Relaxed surfaces of AgAlO2 (Pna21)

Miller indices refer to the conventional cell with roughly a = 5.5 Å, b = 7.0 Å, c = 5.4 Å. A slab's termination, or an adsorbate's site, needn't be the most stable one. Unless it was free, the lattice is the bulk crystal's, which may come from another functional.

A (100) slab with CO added as an adsorbate (16 Ag, 16 Al, 1 C and 33 O atoms), relaxed in r2SCAN with the first 32 atoms held:
66
Lattice="5.4178 6.9693 0 -5.4178 6.9693 0 0 0 23.8025" pbc="T T F"
O -0.367 5.861 5.949
O -0.367 12.83 5.949
Ag -2.581 6.123 6.299
Ag 2.837 6.123 6.299
Ag -0.194 0.931 6.356
O -0.929 3.019 6.371
Ag -0.194 7.9 6.356
O -0.929 9.988 6.371
O 1.743 4.059 6.631
O 1.743 11.028 6.631
Al -2.577 9.747 6.726
Al 2.841 9.747 6.726
Al 0.031 4.448 6.832
Al 0.031 11.417 6.832
O -3.099 8.251 7.347
O 2.318 8.251 7.347
O -0.332 4.617 8.582
O -0.332 11.586 8.582
Al -2.71 7.759 9.008
Al 2.708 7.759 9.008
Ag -2.673 4.342 9.21
Ag 2.744 4.342 9.21
O -1.004 7.399 9.16
O 4.414 7.399 9.16
Ag -0.034 2.483 9.423
Ag -0.034 9.452 9.423
O -3.696 6.385 9.451
O 1.722 6.385 9.451
Al 0.002 6.033 9.583
Al 0.002 13.002 9.583
O -3.076 9.16 10.022
O 2.341 9.16 10.022
O -0.352 5.644 11.248
O -0.364 12.615 11.293
Al 2.74 9.544 11.679
O -0.951 2.864 11.802
Ag 2.671 5.979 11.755
Al -2.722 9.485 11.763
O -0.991 9.837 11.831
Ag -2.687 6.07 11.951
O 1.76 10.931 12.104
Ag -0.005 0.819 12.18
Ag -0.039 7.743 12.24
O 1.685 3.876 12.251
Al -0.04 4.272 12.31
Al 0.038 11.182 12.251
O 2.296 8.142 12.608
O -2.99 8.165 12.945
O -0.704 4.856 13.812
O -0.269 11.507 13.988
Al 2.585 7.835 14.317
Ag 2.861 4.592 14.371
O 4.247 7.276 14.447
Al 0.019 13.083 14.606
Ag -2.825 4.352 14.652
O 1.502 6.553 14.667
Al -2.812 7.829 14.699
Al -0.045 5.938 14.959
Ag 0.033 9.242 14.966
O -3.835 6.474 15.103
O -1.182 7.312 15.18
O 2.301 9.209 15.354
O -3.445 9.373 15.493
Ag -1.06 2.494 15.935
C 0.9 3.077 15.859
O 1.028 4.347 15.9

A (100) slab (16 Ag, 16 Al and 32 O atoms), relaxed in r2SCAN with the first 32 atoms held:
64
Lattice="5.4178 6.9693 0 -5.4178 6.9693 0 0 0 23.8025" pbc="T T F"
O -0.367 5.861 5.949
O -0.367 12.83 5.949
Ag -2.581 6.123 6.299
Ag 2.837 6.123 6.299
Ag -0.194 0.931 6.356
O -0.929 3.019 6.371
Ag -0.194 7.9 6.356
O -0.929 9.988 6.371
O 1.743 4.059 6.631
O 1.743 11.028 6.631
Al -2.577 9.747 6.726
Al 2.841 9.747 6.726
Al 0.031 4.448 6.832
Al 0.031 11.417 6.832
O -3.099 8.251 7.347
O 2.318 8.251 7.347
O -0.332 4.617 8.582
O -0.332 11.586 8.582
Al -2.71 7.759 9.008
Al 2.708 7.759 9.008
Ag -2.673 4.342 9.21
Ag 2.744 4.342 9.21
O -1.004 7.399 9.16
O 4.414 7.399 9.16
Ag -0.034 2.483 9.423
Ag -0.034 9.452 9.423
O -3.696 6.385 9.451
O 1.722 6.385 9.451
Al 0.002 6.033 9.583
Al 0.002 13.002 9.583
O -3.076 9.16 10.022
O 2.341 9.16 10.022
O -0.369 5.677 11.267
O -0.378 12.632 11.286
Al -2.722 9.531 11.725
Al 2.724 9.531 11.712
Ag 2.693 5.979 11.837
O -0.99 9.854 11.806
O -0.986 2.928 11.899
Ag -2.757 6.015 11.916
Ag -0.007 7.807 12.046
Ag 0.037 0.877 12.118
O 1.725 10.911 12.087
O 1.7 3.93 12.183
Al -0.008 4.315 12.339
Al 0.012 11.207 12.257
O 2.305 8.134 12.715
O -3.027 8.133 12.758
O -0.442 4.97 13.927
O -0.276 11.544 13.974
O 4.455 7.29 14.438
Al 2.819 7.878 14.407
Al -2.775 8.016 14.532
Al 0.205 13.071 14.543
Al 0.049 6.455 14.589
O -1.027 7.757 14.822
Ag -2.765 4.434 14.949
O -3.597 6.471 14.942
Ag 2.251 4.44 14.987
O 1.702 6.625 14.99
Ag 0.446 9.57 14.966
Ag -0.226 2.606 15.334
O 2.862 9.352 15.321
O -3.468 9.358 15.352

A (100) slab (16 Ag, 16 Al and 32 O atoms), relaxed in HSE06+D4 with the first 32 atoms held:
64
Lattice="5.4178 6.9693 0 -5.4178 6.9693 0 0 0 23.8025" pbc="T T F"
O -0.367 5.861 5.949
O -0.367 12.83 5.949
Ag -2.581 6.123 6.299
Ag 2.837 6.123 6.299
Ag -0.194 0.931 6.356
O -0.929 3.019 6.371
Ag -0.194 7.9 6.356
O -0.929 9.988 6.371
O 1.743 4.059 6.631
O 1.743 11.028 6.631
Al -2.577 9.747 6.726
Al 2.841 9.747 6.726
Al 0.031 4.448 6.832
Al 0.031 11.417 6.832
O -3.099 8.251 7.347
O 2.318 8.251 7.347
O -0.332 4.617 8.582
O -0.332 11.586 8.582
Al -2.71 7.759 9.008
Al 2.708 7.759 9.008
Ag -2.673 4.342 9.21
Ag 2.744 4.342 9.21
O -1.004 7.399 9.16
O 4.414 7.399 9.16
Ag -0.034 2.483 9.423
Ag -0.034 9.452 9.423
O -3.696 6.385 9.451
O 1.722 6.385 9.451
Al 0.002 6.033 9.583
Al 0.002 13.002 9.583
O -3.076 9.16 10.022
O 2.341 9.16 10.022
O -0.357 5.684 11.265
O -0.361 12.634 11.285
Al -2.713 9.531 11.709
Al 2.73 9.531 11.7
Ag 2.719 5.966 11.798
O -0.987 9.86 11.783
O -0.984 2.934 11.87
Ag -2.727 5.996 11.85
Ag 0.017 7.829 12.019
Ag 0.069 0.905 12.101
O 1.729 10.902 12.078
O 1.708 3.927 12.151
Al 0.021 11.2 12.237
Al 0.006 4.307 12.31
O -3.019 8.117 12.707
O 2.316 8.116 12.666
O -0.413 4.932 13.906
O -0.269 11.529 13.953
O 4.46 7.277 14.385
Al 2.822 7.862 14.352
Al 0.067 6.425 14.542
Al -2.763 7.995 14.472
Al 0.211 13.065 14.485
O -1.015 7.721 14.739
Ag -2.715 4.435 14.855
Ag 2.34 4.415 14.896
O -3.596 6.461 14.871
O 1.717 6.599 14.918
Ag 0.464 9.541 14.95
Ag -0.211 2.556 15.303
O -3.448 9.34 15.282
O 2.822 9.334 15.254

A (100) slab with CO added as an adsorbate (16 Ag, 16 Al, 1 C and 33 O atoms), relaxed in HSE06+D4 with the first 32 atoms held:
66
Lattice="5.4178 6.9693 0 -5.4178 6.9693 0 0 0 23.8025" pbc="T T F"
O -0.367 5.861 5.949
O -0.367 12.83 5.949
Ag -2.581 6.123 6.299
Ag 2.837 6.123 6.299
Ag -0.194 0.931 6.356
O -0.929 3.019 6.371
Ag -0.194 7.9 6.356
O -0.929 9.988 6.371
O 1.743 4.059 6.631
O 1.743 11.028 6.631
Al -2.577 9.747 6.726
Al 2.841 9.747 6.726
Al 0.031 4.448 6.832
Al 0.031 11.417 6.832
O -3.099 8.251 7.347
O 2.318 8.251 7.347
O -0.332 4.617 8.582
O -0.332 11.586 8.582
Al -2.71 7.759 9.008
Al 2.708 7.759 9.008
Ag -2.673 4.342 9.21
Ag 2.744 4.342 9.21
O -1.004 7.399 9.16
O 4.414 7.399 9.16
Ag -0.034 2.483 9.423
Ag -0.034 9.452 9.423
O -3.696 6.385 9.451
O 1.722 6.385 9.451
Al 0.002 6.033 9.583
Al 0.002 13.002 9.583
O -3.076 9.16 10.022
O 2.341 9.16 10.022
O -0.343 5.655 11.245
O -0.356 12.62 11.287
Ag 2.698 5.996 11.716
Al -2.71 9.496 11.741
Al 2.752 9.557 11.664
O -0.945 2.883 11.769
O -0.984 9.843 11.802
Ag -2.665 6.065 11.864
Ag 0.032 0.858 12.145
Ag 0.01 7.775 12.147
O 1.764 10.936 12.075
O 1.702 3.888 12.215
Al 0.045 11.18 12.222
Al -0.019 4.273 12.283
O 2.307 8.154 12.578
O -2.987 8.154 12.877
O -0.676 4.836 13.789
O -0.258 11.494 13.954
Ag 2.887 4.583 14.333
Al 2.619 7.829 14.272
O 4.274 7.254 14.354
Al 0.048 13.074 14.528
Ag -2.796 4.324 14.571
O 1.535 6.549 14.622
Al -2.793 7.819 14.621
Al -0.026 5.975 14.866
O -3.804 6.457 15.009
Ag 0.105 9.24 15.016
O -1.155 7.328 15.081
O 2.357 9.195 15.311
O -3.388 9.341 15.432
C 0.964 3.048 15.803
Ag -1.005 2.453 15.911
O 1.099 4.303 15.852
